Relaxed structures: GaAs/In0.25Al0.0625Ga0.6875As0.9375P0.0625 on GaAs(001)

Each layer is strained to the substrate's lattice, and an alloy is one quasirandom cell.

Bulk In0.25Al0.0625Ga0.6875As0.9375P0.0625, strained in its (001) plane (1 Al, 15 As, 11 Ga, 4 In and 1 P atoms), relaxed in r2SCAN+rVV10:
32
Lattice="7.9917 0 0 0 7.9917 0 0 0 11.6778" pbc="T T T"
In 7.98 3.972 0.747
In 0.035 0.024 0.793
Ga 3.972 0.015 0.806
Ga 4.008 3.976 0.764
P 2.108 0.002 2.258
As 5.897 0.012 2.274
As 2.088 3.994 2.272
As 5.906 3.984 2.292
Ga 2.056 1.943 3.638
Ga 2.053 6.05 3.638
Ga 5.95 1.986 3.675
Ga 5.948 6.007 3.677
As 0.002 1.901 4.989
As 0.01 6.091 5.01
As 4.007 1.993 5.124
As 3.991 5.998 5.145
Ga 4.009 0.014 6.545
Al 7.97 0.015 6.528
Ga 4.006 3.982 6.542
In 7.973 3.983 6.531
As 2.002 0.091 7.91
As 5.976 -0.001 8
As 2.099 3.905 8.004
As 5.885 4 8.092
Ga 2.055 1.975 9.457
Ga 5.94 1.973 9.474
In 2.05 6.018 9.465
Ga 5.924 6.022 9.481
As 0.012 1.984 10.777
As 7.896 6.008 10.868
As 3.989 1.972 10.989
As 4.071 6.013 11.079

A superlattice of the two layers (1 Al, 46 As, 41 Ga, 6 In and 2 P atoms), relaxed in r2SCAN:
96
Lattice="7.9917 0 0 0 7.9917 0 0 0 34.4703" pbc="T T T"
Ga 0.019 3.999 0.662
Ga 3.984 4 0.704
Ga 0.008 7.988 0.669
Ga 3.995 7.988 0.721
As 1.991 3.999 2.113
As 6.007 3.998 2.084
As 1.988 7.988 2.113
As 6.009 7.99 2.102
Ga 1.993 1.997 3.521
Ga 6.002 2.001 3.51
Ga 1.993 5.994 3.527
Ga 6.002 5.991 3.513
As 4 1.999 4.926
As 7.991 1.999 4.935
As 4.001 5.993 4.929
As 7.99 5.992 4.939
Ga 3.999 0 6.346
Ga 7.991 0 6.348
Ga 3.998 3.995 6.348
Ga 0 3.995 6.35
As 1.996 0 7.761
As 5.997 0 7.762
As 1.996 3.995 7.762
As 5.997 3.995 7.763
Ga 1.994 1.998 9.178
Ga 5.999 1.998 9.176
Ga 1.994 5.993 9.177
Ga 5.999 5.994 9.176
As 3.998 1.999 10.575
As 7.991 1.998 10.604
As 3.998 5.992 10.575
As 7.991 5.993 10.605
Ga 3.996 0 11.978
Ga 7.991 0.001 12.024
Ga 4 3.996 11.985
Ga 7.988 3.995 12.027
As 2.025 0.001 13.411
As 5.965 0.001 13.415
As 2.023 3.995 13.409
As 5.968 3.995 13.431
Ga 2.039 2 14.825
Ga 5.948 1.99 14.842
Ga 2.04 5.992 14.82
Ga 5.947 6.002 14.841
As 0.006 1.986 16.148
As 0.008 6.005 16.142
As 3.983 1.995 16.33
As 3.981 5.996 16.324
In 0.004 3.999 17.752
Ga 3.988 3.999 17.759
In 0.047 7.988 17.791
Ga 3.946 7.987 17.771
As 5.884 7.98 19.235
As 2.089 3.998 19.287
As 5.901 4.006 19.268
P 2.111 7.989 19.26
Ga 2.056 1.94 20.634
Ga 5.943 1.982 20.631
Ga 2.054 6.052 20.643
Ga 5.941 6.009 20.675
As 7.981 1.899 21.967
As 0.006 6.092 22.006
As 4.014 1.991 22.109
As 3.991 5.999 22.147
Ga 4.013 0.017 23.54
Al 7.966 0.019 23.515
Ga 4.009 3.978 23.535
In 7.969 3.979 23.521
As 2 0.091 24.896
As 5.978 0 24.992
As 2.099 3.904 24.995
As 5.884 4 25.088
Ga 2.057 1.972 26.446
Ga 5.941 1.971 26.465
In 2.05 6.02 26.458
Ga 5.924 6.025 26.476
As 0.012 1.981 27.762
As 7.894 6.009 27.861
As 3.991 1.966 27.982
As 4.073 6.021 28.079
Ga 4.013 3.973 29.426
In 7.978 3.967 29.409
In 0.031 0.027 29.461
Ga 3.978 0.021 29.499
P 2.093 0.006 30.936
As 2.09 3.992 30.921
As 5.916 0.024 30.973
As 5.907 3.973 30.959
Ga 2.041 1.956 32.303
Ga 2.04 6.038 32.292
Ga 5.968 5.993 32.343
Ga 5.966 2 32.385
As 0.026 1.996 33.719
As 0.02 5.996 33.701
As 3.981 1.991 33.792
As 3.989 6.002 33.772
